Relaxed structures from a DFT study of Sn on Si's site at the C core of the basal 30° Shockley partial in SiC (P63mc)

They can include metastable forms and reference structures, such as a clean host or a free molecule. Learned potentials proposed many of the starting structures, and made any amorphous part.

The defect in the dipole's cell (C448Si447Sn, charge -2), relaxed in r2SCAN:
896
Lattice="19.1785 -20.1684 -0.681 18.2296 20.1684 0.7312 0 0 12.3107" pbc="T T T"
Si 20.821 -2.2 0.128
C 15.432 -0.333 0.053
C 17.263 -17.958 0.199
Si 20.831 -17.334 0.206
C 20.901 -5.355 0.239
Si 19.108 -4.73 0.222
C 13.767 -2.876 0.237
C 19.06 -2.835 0.15
C 24.434 -2.801 0.183
Si 15.505 -2.221 0.167
Si 26.209 -2.138 0.196
C 15.549 -15.437 0.288
C 20.882 -15.441 0.258
Si 19.111 -14.81 0.265
C 19.139 -12.914 0.293
C 24.497 -12.918 0.323
Si 15.584 -12.291 0.324
Si 20.925 -12.291 0.296
C 15.595 -10.41 0.322
C 20.932 -10.399 0.305
Si 17.371 -9.774 0.3
Si 22.715 -9.764 0.327
C 12.037 -7.904 0.347
C 17.368 -7.884 0.28
C 22.708 -7.861 0.319
Si 15.587 -7.265 0.29
Si 20.92 -7.245 0.283
C 15.574 -5.383 0.258
Si 13.791 -4.764 0.29
Si 24.474 -4.697 0.277
Si 10.301 -2.369 0.292
C 13.805 -12.908 0.363
C 10.258 -10.397 0.425
C 26.288 -10.4 0.391
Si 12.038 -9.779 0.371
Si 10.252 -7.294 0.406
Si 26.285 -7.213 0.395
C 10.252 -5.436 0.401
C 26.282 -5.299 0.36
Si 28.072 -9.768 0.457
C 28.067 -7.854 0.482
Si 8.486 -4.775 0.5
Si 29.895 -4.7 0.547
C 31.673 -5.351 0.601
C 8.494 -2.892 0.554
C 29.939 -2.802 0.606
C 3.205 -2.849 0.675
Si 4.989 -2.226 0.662
Si 31.752 -2.193 0.694
C 5.036 -0.331 0.762
C 31.877 -0.299 0.841
Sn 8.83 0.178 0.831
Si 3.305 0.309 0.787
Si 35.414 0.32 0.846
Si 30.141 0.343 0.913
C 3.414 2.203 0.89
C 30.2 2.24 1.027
Si 7.051 2.807 0.978
Si 33.736 2.844 0.966
C 7.079 4.709 1.016
Si 5.3 5.345 0.979
C 8.872 2.302 1.073
Si 28.48 2.97 1.142
Si 10.702 5.305 1.139
Si 32.016 5.373 1.07
C 10.693 7.223 1.134
Si 7.112 7.861 1.051
C 28.49 4.825 1.163
Si 26.71 5.419 1.24
C 26.708 7.294 1.231
Si 12.475 7.853 1.211
Si 28.488 7.903 1.171
C 12.467 9.756 1.221
Si 24.928 10.399 1.227
C 24.928 12.276 1.223
C 25.001 2.251 1.315
Si 12.534 2.79 1.343
C 12.504 4.693 1.256
C 23.184 4.751 1.321
Si 16.075 5.346 1.327
Si 21.405 5.371 1.342
C 16.054 7.245 1.286
C 21.385 7.263 1.31
Si 17.828 7.873 1.306
Si 23.154 7.896 1.284
C 17.819 9.764 1.295
C 23.15 9.773 1.267
Si 14.25 10.389 1.266
Si 19.597 10.397 1.295
C 14.254 12.291 1.286
C 19.603 12.29 1.304
Si 12.473 12.922 1.253
Si 17.828 12.913 1.313
Si 23.158 12.905 1.272
C 17.85 14.802 1.346
C 23.168 14.78 1.305
Si 16.081 15.437 1.345
Si 21.408 15.429 1.343
Si 25.075 0.351 1.436
C 14.359 2.192 1.409
C 19.712 2.215 1.425
Si 17.919 2.834 1.423
Si 23.225 2.864 1.37
C 17.868 4.725 1.357
C 16.126 17.332 1.407
Si 17.918 17.962 1.426
C 23.348 -0.299 1.524
Si 19.809 0.319 1.531
C 17.989 19.858 1.508
C 12.752 -0.353 1.609
C 18.064 -0.322 1.569
Si 14.49 0.293 1.56
C 19.922 -17.959 1.731
Si 18.163 -17.33 1.746
C 16.398 -2.846 1.718
C 21.735 -2.824 1.69
Si 18.15 -2.21 1.676
Si 23.503 -2.183 1.686
C 18.211 -15.44 1.799
Si 16.444 -14.807 1.827
Si 21.789 -14.813 1.807
C 21.815 -12.913 1.834
Si 18.251 -12.291 1.837
C 18.26 -10.403 1.84
Si 20.039 -9.769 1.84
C 14.703 -7.892 1.839
C 20.032 -7.873 1.824
Si 18.248 -7.253 1.812
C 12.917 -5.405 1.848
C 18.229 -5.366 1.773
C 23.584 -5.335 1.819
Si 16.441 -4.738 1.781
Si 21.784 -4.719 1.772
C 27.208 -2.722 1.816
Si 12.848 -2.241 1.762
C 16.469 -12.915 1.856
Si 12.924 -12.276 1.913
Si 23.606 -12.294 1.859
C 12.929 -10.402 1.903
C 23.609 -10.394 1.874
Si 14.705 -9.775 1.863
Si 25.394 -9.76 1.92
C 25.389 -7.847 1.924
Si 12.923 -7.275 1.872
Si 23.598 -7.231 1.863
Si 11.14 -4.787 1.911
Si 27.192 -4.656 1.905
C 11.127 -2.921 1.875
Si 9.366 -9.773 1.973
C 9.364 -7.901 1.958
Si 7.591 -7.271 2.021
Si 28.966 -7.225 2.038
C 7.595 -5.402 2.046
C 28.976 -5.318 2.054
Si 5.83 -4.758 2.111
Si 29.051 -2.161 2.146
Si 32.581 -4.724 2.165
C 5.839 -2.881 2.176
C 32.629 -2.826 2.233
Si 7.612 -2.259 2.167
Si 2.345 -2.209 2.229
Si 34.429 -2.203 2.273
C 2.405 -0.314 2.313
Si 0.659 0.317 2.329
Si 5.915 0.291 2.335
Si 27.636 0.549 2.348
C 7.562 -0.416 2.417
C 34.513 -0.307 2.373
Si 32.759 0.328 2.407
Si 4.335 2.826 2.449
C 29.273 -0.295 2.457
C 6.101 2.186 2.471
C 32.841 2.218 2.5
C 4.385 4.722 2.501
Si 31.09 2.86 2.568
C 31.123 4.747 2.615
Si 8.005 5.316 2.58
C 8.007 7.232 2.597
C 27.62 2.367 2.705
Si 9.803 2.774 2.666
C 9.804 4.689 2.663
Si 29.369 5.417 2.694
C 29.377 7.292 2.702
Si 9.795 7.851 2.665
C 9.788 9.76 2.687
Si 25.853 2.917 2.824
C 25.828 4.789 2.797
Si 13.392 5.326 2.805
Si 24.055 5.396 2.844
C 13.376 7.234 2.766
C 24.044 7.28 2.821
Si 15.154 7.863 2.814
Si 20.494 7.883 2.847
Si 25.818 7.904 2.776
C 15.145 9.759 2.81
C 20.486 9.768 2.832
C 25.816 9.774 2.758
Si 11.571 10.392 2.751
Si 16.926 10.392 2.832
Si 22.263 10.401 2.811
C 11.57 12.302 2.777
C 16.932 12.29 2.847
C 22.267 12.286 2.815
Si 15.153 12.914 2.835
Si 20.496 12.914 2.844
C 11.636 2.173 2.878
C 22.361 2.228 2.928
Si 15.236 2.818 2.945
Si 20.579 2.846 2.949
C 15.192 4.713 2.868
C 20.53 4.735 2.892
Si 18.745 5.358 2.889
C 18.722 7.254 2.851
C 15.177 14.807 2.868
C 20.514 14.798 2.878
Si 18.749 15.435 2.895
C 26.057 -0.248 2.99
Si 22.449 0.334 3.043
C 17.042 2.205 2.971
C 18.788 17.328 2.955
C 15.395 -0.331 3.125
C 20.706 -0.313 3.087
Si 11.785 0.263 3.117
Si 17.142 0.308 3.085
C 19.056 -2.836 3.229
Si 15.483 -2.218 3.244
Si 20.816 -2.2 3.206
C 10.163 -0.469 3.168
C 17.263 -17.958 3.276
Si 20.829 -17.332 3.284
C 20.881 -15.44 3.336
Si 19.111 -14.809 3.343
C 15.563 -5.376 3.335
C 20.899 -5.355 3.317
Si 19.105 -4.729 3.301
C 13.738 -2.859 3.313
C 24.451 -2.789 3.259
Si 26.237 -2.119 3.28
C 15.55 -15.436 3.365
C 13.806 -12.906 3.441
C 19.138 -12.914 3.371
C 24.499 -12.923 3.4
Si 15.584 -12.288 3.402
Si 20.924 -12.291 3.374
C 15.593 -10.406 3.399
C 20.932 -10.398 3.383
Si 12.037 -9.772 3.448
Si 17.369 -9.772 3.378
Si 22.714 -9.764 3.406
C 12.036 -7.894 3.424
C 17.363 -7.88 3.357
C 22.707 -7.862 3.397
Si 15.581 -7.258 3.368
Si 20.919 -7.245 3.361
C 26.284 -5.3 3.436
Si 13.777 -4.747 3.369
Si 24.481 -4.691 3.355
Si 10.228 -2.258 3.426
C 10.258 -10.392 3.502
C 26.288 -10.4 3.469
Si 28.072 -9.768 3.536
Si 10.257 -7.274 3.48
Si 26.286 -7.212 3.472
C 10.256 -5.41 3.476
C 28.068 -7.854 3.559
Si 8.486 -4.778 3.582
Si 29.894 -4.701 3.63
C 8.483 -2.923 3.645
C 31.672 -5.351 3.68
C 29.935 -2.804 3.697
Si 4.992 -2.217 3.741
C 3.209 -2.848 3.754
Si 31.747 -2.189 3.779
C 5.019 -0.324 3.857
C 31.856 -0.295 3.938
Si 8.639 0.229 3.853
Si 3.297 0.313 3.874
Si 35.417 0.32 3.924
Si 30.1 0.351 4.008
C 3.412 2.207 3.967
Si 7.047 2.787 4.046
Si 33.736 2.845 4.043
C 8.828 2.134 4.114
C 30.203 2.238 4.111
C 7.083 4.694 4.092
Si 5.302 5.338 4.056
Si 32.017 5.373 4.148
Si 7.112 7.86 4.129
Si 28.474 2.927 4.229
C 28.486 4.801 4.244
Si 10.702 5.31 4.224
C 10.694 7.227 4.217
Si 28.487 7.907 4.249
C 12.504 4.695 4.339
Si 26.712 5.415 4.318
C 26.71 7.292 4.308
Si 12.475 7.854 4.292
C 12.467 9.757 4.299
C 23.151 9.774 4.344
Si 14.25 10.389 4.343
Si 24.928 10.402 4.304
C 24.93 12.28 4.299
Si 12.473 12.921 4.331
C 25.001 2.26 4.388
Si 12.529 2.789 4.425
Si 23.226 2.865 4.444
C 17.867 4.724 4.434
C 23.184 4.752 4.398
Si 16.074 5.344 4.406
Si 21.405 5.372 4.418
C 16.053 7.244 4.364
C 21.385 7.263 4.387
Si 17.827 7.873 4.383
Si 23.155 7.897 4.361
C 17.819 9.764 4.373
Si 19.597 10.397 4.373
C 14.254 12.291 4.364
C 19.603 12.29 4.382
Si 17.828 12.913 4.391
Si 23.16 12.909 4.35
C 17.85 14.802 4.424
C 23.171 14.786 4.384
Si 16.081 15.436 4.422
Si 21.411 15.431 4.422
Si 25.115 0.368 4.496
C 14.355 2.194 4.49
C 19.709 2.214 4.502
Si 17.916 2.832 4.5
C 16.128 17.332 4.484
Si 17.919 17.962 4.505
C 18.051 -0.322 4.642
C 23.368 -0.29 4.583
Si 14.467 0.293 4.647
Si 19.8 0.318 4.606
C 17.992 19.858 4.587
C 12.738 -0.342 4.708
C 19.923 -17.959 4.81
Si 18.163 -17.33 4.825
C 18.225 -5.365 4.85
Si 21.786 -4.718 4.847
C 16.388 -2.845 4.792
C 21.739 -2.822 4.763
Si 18.143 -2.21 4.751
Si 23.508 -2.175 4.758
C 18.211 -15.44 4.877
Si 16.444 -14.806 4.905
Si 21.79 -14.815 4.884
C 16.469 -12.914 4.933
C 21.816 -12.914 4.912
Si 18.251 -12.29 4.914
Si 23.606 -12.296 4.936
C 18.259 -10.403 4.917
Si 14.704 -9.771 4.94
Si 20.038 -9.769 4.917
C 14.699 -7.887 4.917
C 20.031 -7.873 4.901
Si 18.246 -7.252 4.89
Si 23.599 -7.231 4.939
C 12.908 -5.393 4.927
C 23.585 -5.335 4.893
Si 16.435 -4.736 4.858
C 27.199 -2.732 4.898
Si 12.825 -2.224 4.85
Si 12.924 -12.274 4.989
C 12.929 -10.399 4.979
C 23.61 -10.396 4.952
Si 9.367 -9.767 5.049
Si 25.394 -9.761 4.998
C 9.367 -7.892 5.032
C 25.389 -7.846 5.001
Si 12.918 -7.265 4.95
Si 11.129 -4.758 4.998
Si 27.189 -4.659 4.984
C 11.099 -2.895 4.984
Si 7.591 -7.271 5.099
Si 28.966 -7.226 5.117
C 7.596 -5.405 5.127
C 28.974 -5.322 5.133
Si 5.84 -4.747 5.188
Si 32.583 -4.725 5.241
Si 7.644 -2.234 5.219
Si 29.022 -2.149 5.225
C 5.859 -2.861 5.254
C 32.634 -2.829 5.308
Si 2.348 -2.208 5.308
Si 34.431 -2.203 5.35
C 7.69 -0.352 5.365
C 2.406 -0.314 5.399
C 34.52 -0.308 5.448
Si 0.659 0.317 5.412
Si 5.971 0.29 5.392
C 29.161 -0.264 5.518
Si 32.77 0.329 5.476
C 6.102 2.186 5.548
Si 4.337 2.823 5.526
C 32.845 2.219 5.577
Si 31.094 2.862 5.642
C 4.386 4.719 5.578
Si 9.786 2.716 5.719
C 9.795 4.653 5.723
C 31.125 4.749 5.692
Si 8.004 5.305 5.654
C 8.008 7.225 5.674
Si 9.794 7.85 5.744
C 27.591 2.371 5.779
Si 29.371 5.42 5.763
C 13.377 7.231 5.846
C 29.378 7.294 5.776
C 9.787 9.759 5.766
C 25.818 9.777 5.834
Si 11.57 10.391 5.829
Si 25.838 2.928 5.899
C 15.193 4.712 5.947
C 25.823 4.796 5.876
Si 13.392 5.322 5.885
Si 24.052 5.4 5.921
C 18.723 7.254 5.928
C 24.043 7.282 5.898
Si 15.154 7.862 5.892
Si 20.494 7.883 5.924
Si 25.819 7.905 5.853
C 15.145 9.758 5.888
C 20.487 9.768 5.909
Si 16.926 10.392 5.91
Si 22.263 10.402 5.889
C 11.57 12.301 5.855
C 16.931 12.289 5.924
C 22.267 12.288 5.892
Si 15.154 12.913 5.913
Si 20.497 12.915 5.921
C 15.177 14.805 5.945
C 25.95 -0.286 6.045
C 11.628 2.158 5.957
C 17.042 2.205 6.05
C 22.365 2.228 6.004
Si 15.234 2.815 6.024
Si 20.581 2.845 6.025
C 20.532 4.734 5.968
Si 18.747 5.358 5.965
C 20.515 14.8 5.956
Si 18.75 15.435 5.973
C 18.789 17.329 6.034
Si 22.461 0.334 6.109
Si 27.59 0.553 6.142
C 15.395 -0.333 6.205
C 20.716 -0.313 6.156
Si 11.786 0.254 6.246
Si 17.14 0.307 6.163
C 19.059 -2.836 6.3
C 24.435 -2.801 6.338
Si 15.48 -2.22 6.322
Si 20.82 -2.201 6.28
C 17.263 -17.958 6.355
Si 20.834 -17.336 6.362
C 15.549 -15.436 6.443
C 20.884 -15.443 6.413
Si 19.112 -14.811 6.42
C 19.139 -12.915 6.448
C 17.363 -7.881 6.434
Si 15.58 -7.258 6.446
Si 20.919 -7.245 6.437
C 15.563 -5.377 6.412
C 20.9 -5.355 6.393
Si 13.776 -4.748 6.445
Si 19.107 -4.73 6.375
Si 24.475 -4.697 6.433
C 13.735 -2.863 6.392
Si 26.209 -2.138 6.352
C 13.805 -12.907 6.517
C 24.499 -12.924 6.478
Si 15.584 -12.289 6.478
Si 20.925 -12.292 6.451
C 15.593 -10.406 6.475
C 20.932 -10.399 6.46
C 26.288 -10.402 6.547
Si 12.037 -9.772 6.524
Si 17.368 -9.772 6.455
Si 22.715 -9.764 6.483
C 12.035 -7.894 6.501
C 22.707 -7.862 6.474
C 26.282 -5.299 6.516
C 10.259 -10.395 6.577
Si 28.071 -9.768 6.613
C 28.067 -7.854 6.637
Si 10.256 -7.272 6.558
Si 26.285 -7.212 6.551
C 10.255 -5.405 6.56
Si 10.238 -2.252 6.582
Si 8.485 -4.772 6.658
Si 29.895 -4.7 6.702
C 8.482 -2.91 6.723
C 10.237 -0.47 6.651
C 31.672 -5.351 6.757
C 3.217 -2.845 6.831
C 29.938 -2.802 6.762
Si 5.006 -2.218 6.818
Si 31.752 -2.193 6.85
C 5.073 -0.326 6.924
Si 8.659 0.247 6.91
Si 3.326 0.309 6.946
C 31.876 -0.299 6.997
Si 35.412 0.32 7.003
C 3.42 2.202 7.045
Si 30.14 0.343 7.068
Si 7.044 2.789 7.121
Si 33.736 2.844 7.121
Si 5.302 5.337 7.133
C 8.819 2.142 7.191
C 30.2 2.24 7.182
C 7.081 4.694 7.17
Si 32.016 5.373 7.225
Si 7.112 7.857 7.206
Si 28.479 2.971 7.298
C 28.49 4.825 7.318
Si 10.697 5.287 7.291
C 10.691 7.212 7.29
Si 28.488 7.904 7.325
C 12.502 4.682 7.418
Si 26.71 5.42 7.395
C 16.055 7.245 7.441
C 26.709 7.295 7.386
Si 12.473 7.849 7.368
Si 23.155 7.896 7.439
C 12.465 9.754 7.377
C 23.15 9.773 7.422
Si 14.249 10.387 7.421
Si 19.597 10.398 7.45
Si 24.927 10.4 7.381
C 14.253 12.29 7.442
C 24.928 12.277 7.376
Si 12.473 12.921 7.408
Si 23.161 12.912 7.426
C 25.001 2.251 7.469
Si 12.522 2.77 7.501
Si 23.226 2.864 7.524
C 17.87 4.725 7.511
C 23.184 4.751 7.476
Si 16.078 5.345 7.481
Si 21.405 5.371 7.496
C 21.385 7.263 7.465
Si 17.829 7.874 7.461
C 17.819 9.764 7.45
C 19.603 12.29 7.459
Si 17.828 12.913 7.468
C 17.85 14.803 7.501
C 23.175 14.791 7.459
Si 16.08 15.437 7.5
Si 21.414 15.433 7.498
Si 25.075 0.351 7.59
C 14.355 2.185 7.572
C 19.714 2.214 7.578
Si 17.922 2.833 7.575
C 16.126 17.332 7.562
Si 17.917 17.963 7.582
C 18.07 -0.323 7.709
C 23.347 -0.299 7.677
Si 14.49 0.284 7.741
Si 19.812 0.318 7.678
C 17.986 19.858 7.665
C 21.735 -2.824 7.843
Si 18.151 -2.211 7.824
Si 23.503 -2.183 7.84
C 12.763 -0.367 7.824
C 19.925 -17.96 7.887
Si 18.164 -17.331 7.902
C 18.23 -5.368 7.926
Si 16.442 -4.74 7.932
Si 21.784 -4.719 7.926
C 16.401 -2.85 7.862
Si 12.846 -2.242 7.941
C 18.212 -15.441 7.954
Si 16.445 -14.807 7.981
Si 21.792 -14.817 7.962
C 16.47 -12.915 8.009
C 21.816 -12.916 7.989
Si 18.251 -12.291 7.991
Si 23.607 -12.296 8.014
C 18.26 -10.404 7.993
C 23.61 -10.396 8.029
Si 14.705 -9.775 8.018
Si 20.039 -9.769 7.994
C 14.702 -7.892 7.995
C 20.033 -7.874 7.978
Si 12.921 -7.274 8.028
Si 18.248 -7.254 7.966
Si 23.598 -7.232 8.017
C 12.913 -5.404 8.006
C 23.584 -5.335 7.973
C 27.207 -2.722 7.972
Si 12.924 -12.277 8.066
C 12.929 -10.403 8.055
Si 9.365 -9.775 8.123
Si 25.394 -9.762 8.075
C 9.363 -7.905 8.103
C 25.388 -7.848 8.079
Si 11.134 -4.783 8.091
Si 27.192 -4.656 8.061
C 11.114 -2.915 8.107
Si 7.59 -7.277 8.174
Si 28.966 -7.225 8.194
C 7.595 -5.411 8.2
C 28.976 -5.318 8.21
Si 5.84 -4.749 8.268
Si 32.581 -4.724 8.32
C 5.863 -2.862 8.337
Si 7.652 -2.248 8.294
Si 29.051 -2.161 8.302
C 32.628 -2.826 8.388
Si 2.347 -2.209 8.382
Si 34.428 -2.203 8.428
C 7.735 -0.36 8.428
C 2.409 -0.314 8.462
C 34.511 -0.308 8.529
Si 0.661 0.317 8.482
Si 5.991 0.284 8.483
Si 27.635 0.549 8.503
C 29.273 -0.295 8.613
Si 32.757 0.328 8.563
C 6.11 2.18 8.63
Si 4.341 2.818 8.606
C 32.841 2.218 8.655
Si 31.09 2.86 8.723
C 4.388 4.716 8.657
Si 8.003 5.303 8.731
Si 9.777 2.712 8.796
C 9.794 4.646 8.801
C 31.123 4.747 8.77
Si 29.369 5.417 8.849
C 8.008 7.223 8.751
Si 9.794 7.848 8.817
C 9.787 9.758 8.841
C 27.62 2.367 8.861
C 13.378 7.23 8.92
C 29.376 7.292 8.856
Si 25.818 7.903 8.931
C 25.816 9.773 8.912
Si 11.57 10.391 8.906
C 11.57 12.301 8.932
C 11.613 2.123 9.039
Si 25.852 2.917 8.979
C 15.198 4.713 9.021
C 20.531 4.735 9.046
C 25.828 4.789 8.952
Si 13.396 5.322 8.956
Si 18.747 5.359 9.043
Si 24.055 5.396 8.999
C 18.723 7.254 9.006
C 24.044 7.279 8.976
Si 15.155 7.862 8.968
Si 20.494 7.883 9.002
C 15.145 9.758 8.965
C 20.487 9.768 8.987
Si 16.926 10.392 8.987
Si 22.263 10.402 8.965
C 16.931 12.289 9.002
C 22.267 12.288 8.967
Si 15.153 12.913 8.99
Si 20.497 12.915 8.998
C 15.176 14.806 9.023
C 20.515 14.799 9.031
Si 18.75 15.435 9.049
C 26.056 -0.248 9.145
C 17.053 2.206 9.124
C 22.362 2.228 9.082
Si 15.246 2.819 9.095
Si 20.581 2.846 9.103
C 18.79 17.328 9.109
C 20.708 -0.313 9.238
Si 17.177 0.309 9.232
Si 22.45 0.334 9.196
C 15.456 -0.338 9.268
C 17.264 -17.958 9.431
Si 20.833 -17.334 9.44
C 19.058 -2.836 9.38
C 24.45 -2.788 9.414
Si 15.509 -2.225 9.394
Si 20.818 -2.2 9.359
Si 26.236 -2.119 9.435
Si 11.797 0.217 9.362
C 15.55 -15.436 9.52
C 20.883 -15.442 9.491
Si 19.112 -14.811 9.498
C 19.139 -12.915 9.526
Si 20.925 -12.292 9.529
C 20.932 -10.4 9.537
Si 17.371 -9.775 9.532
C 17.368 -7.885 9.511
Si 15.588 -7.266 9.523
Si 20.919 -7.246 9.516
C 15.576 -5.386 9.489
C 20.9 -5.355 9.471
Si 13.794 -4.768 9.521
Si 19.107 -4.73 9.454
Si 24.48 -4.691 9.51
C 13.774 -2.885 9.461
C 13.806 -12.908 9.595
C 24.499 -12.924 9.556
Si 15.585 -12.291 9.555
C 15.595 -10.41 9.552
C 26.288 -10.402 9.624
Si 12.039 -9.78 9.601
Si 22.714 -9.764 9.56
C 12.038 -7.907 9.579
C 22.707 -7.863 9.552
Si 10.252 -7.303 9.631
Si 26.286 -7.212 9.627
C 10.249 -5.451 9.632
C 26.284 -5.3 9.591
C 10.257 -10.396 9.655
Si 28.071 -9.769 9.69
C 28.067 -7.854 9.714
Si 8.483 -4.801 9.734
Si 10.252 -2.354 9.705
C 31.672 -5.351 9.835
Si 29.894 -4.701 9.785
C 8.483 -2.941 9.799
C 3.209 -2.848 9.905
C 29.934 -2.804 9.852
Si 4.992 -2.221 9.894
Si 31.746 -2.189 9.934
C 5.038 -0.328 9.985
Si 8.595 0.224 10.025
Si 3.309 0.31 10.013
C 31.856 -0.295 10.093
Si 35.417 0.32 10.077
C 3.418 2.203 10.124
Si 30.1 0.351 10.164
Si 7.045 2.786 10.207
Si 33.737 2.845 10.198
C 7.085 4.691 10.25
Si 5.303 5.337 10.212
C 10.254 -0.55 10.27
C 8.822 2.123 10.281
C 30.203 2.238 10.267
Si 32.017 5.373 10.302
Si 7.113 7.858 10.283
Si 28.474 2.927 10.385
C 28.485 4.8 10.4
Si 10.705 5.301 10.36
C 10.695 7.22 10.363
Si 12.476 7.852 10.442
Si 28.487 7.905 10.403
C 25.001 2.26 10.544
C 12.508 4.684 10.484
Si 26.712 5.414 10.473
C 16.055 7.245 10.518
C 21.385 7.263 10.542
C 26.709 7.291 10.463
Si 17.828 7.873 10.538
Si 23.154 7.896 10.517
C 12.467 9.756 10.454
C 17.819 9.764 10.528
C 23.15 9.773 10.499
Si 14.25 10.388 10.498
Si 19.598 10.397 10.527
Si 24.928 10.399 10.459
C 14.253 12.291 10.519
C 19.603 12.29 10.536
C 24.929 12.277 10.455
Si 12.473 12.921 10.486
Si 17.828 12.913 10.546
Si 23.16 12.907 10.502
C 23.171 14.785 10.534
C 14.373 2.189 10.638
Si 12.539 2.777 10.566
Si 23.226 2.864 10.6
C 17.87 4.725 10.589
C 23.184 4.752 10.553
Si 16.078 5.345 10.559
Si 21.405 5.371 10.574
C 17.85 14.802 10.578
Si 16.081 15.436 10.577
Si 21.41 15.43 10.575
C 16.127 17.331 10.639
C 23.367 -0.29 10.739
Si 25.114 0.369 10.652
C 19.715 2.215 10.658
Si 17.923 2.834 10.654
Si 17.919 17.962 10.658
C 17.991 19.857 10.738
C 12.893 -0.375 10.828
C 18.07 -0.322 10.799
Si 14.567 0.29 10.779
Si 19.811 0.319 10.763
C 16.405 -2.849 10.947
C 21.738 -2.821 10.919
Si 18.155 -2.21 10.907
Si 23.507 -2.175 10.913
C 19.923 -17.96 10.964
Si 18.163 -17.331 10.979
C 18.211 -15.441 11.032
Si 21.79 -14.815 11.04
Si 18.25 -7.255 11.045
C 18.231 -5.368 11.005
C 23.585 -5.335 11.048
Si 16.445 -4.741 11.012
Si 21.785 -4.717 11.003
Si 12.888 -2.272 10.995
Si 16.444 -14.807 11.06
C 16.469 -12.916 11.088
C 21.816 -12.915 11.067
Si 12.924 -12.277 11.144
Si 18.251 -12.292 11.069
Si 23.606 -12.294 11.091
C 12.931 -10.404 11.135
C 18.26 -10.405 11.072
C 23.609 -10.395 11.106
Si 14.71 -9.783 11.096
Si 20.039 -9.77 11.072
C 14.713 -7.905 11.072
C 20.033 -7.874 11.056
Si 12.936 -7.298 11.105
Si 23.599 -7.231 11.094
C 12.943 -5.441 11.082
Si 11.164 -4.869 11.146
Si 27.189 -4.659 11.139
C 11.192 -3.059 11.121
C 27.198 -2.732 11.053
Si 9.365 -9.777 11.205
Si 25.394 -9.76 11.152
C 9.363 -7.907 11.188
C 25.389 -7.846 11.156
Si 7.591 -7.277 11.256
Si 28.966 -7.227 11.271
C 7.592 -5.409 11.284
C 28.974 -5.322 11.288
Si 5.828 -4.762 11.345
Si 32.583 -4.725 11.396
C 5.834 -2.887 11.411
Si 7.604 -2.268 11.351
Si 29.022 -2.149 11.381
C 7.588 -0.42 11.413
C 32.634 -2.829 11.463
Si 2.345 -2.21 11.46
Si 34.431 -2.203 11.504
C 2.408 -0.315 11.541
C 34.521 -0.308 11.603
Si 0.66 0.316 11.56
Si 5.941 0.282 11.55
Si 32.771 0.329 11.631
C 29.161 -0.264 11.674
C 6.11 2.181 11.713
C 32.845 2.219 11.732
Si 4.341 2.822 11.686
C 4.387 4.719 11.735
Si 31.095 2.862 11.797
C 31.125 4.749 11.847
Si 8.005 5.311 11.809
C 8.009 7.228 11.828
C 10.403 -0.62 11.908
C 27.591 2.371 11.934
Si 9.81 2.76 11.87
C 9.808 4.676 11.868
Si 29.371 5.419 11.918
C 29.377 7.293 11.931
Si 9.796 7.849 11.894
C 9.788 9.759 11.919
C 25.822 4.795 12.032
Si 13.394 5.323 12.033
C 13.377 7.231 11.997
Si 15.154 7.862 12.046
Si 25.817 7.902 12.008
C 15.145 9.758 12.043
C 25.815 9.772 11.99
Si 11.571 10.392 11.984
Si 22.263 10.401 12.043
C 11.57 12.301 12.01
C 22.267 12.286 12.046
C 11.654 2.146 12.103
Si 25.838 2.927 12.054
C 15.195 4.714 12.1
C 20.531 4.734 12.125
Si 18.746 5.358 12.121
Si 24.051 5.399 12.077
C 18.723 7.254 12.084
C 24.042 7.281 12.054
Si 20.494 7.883 12.08
C 20.487 9.768 12.064
Si 16.926 10.392 12.065
C 16.932 12.289 12.079
Si 15.154 12.913 12.068
Si 20.497 12.914 12.076
C 15.178 14.806 12.1
C 20.514 14.798 12.109
Si 18.749 15.435 12.127
C 25.949 -0.286 12.201
C 17.049 2.206 12.204
C 22.365 2.228 12.161
Si 15.243 2.819 12.175
Si 20.582 2.845 12.182
C 18.788 17.328 12.187
C 20.716 -0.312 12.318
Si 11.944 0.242 12.291
Si 17.165 0.309 12.323
Si 22.462 0.334 12.267
Si 27.59 0.553 12.298
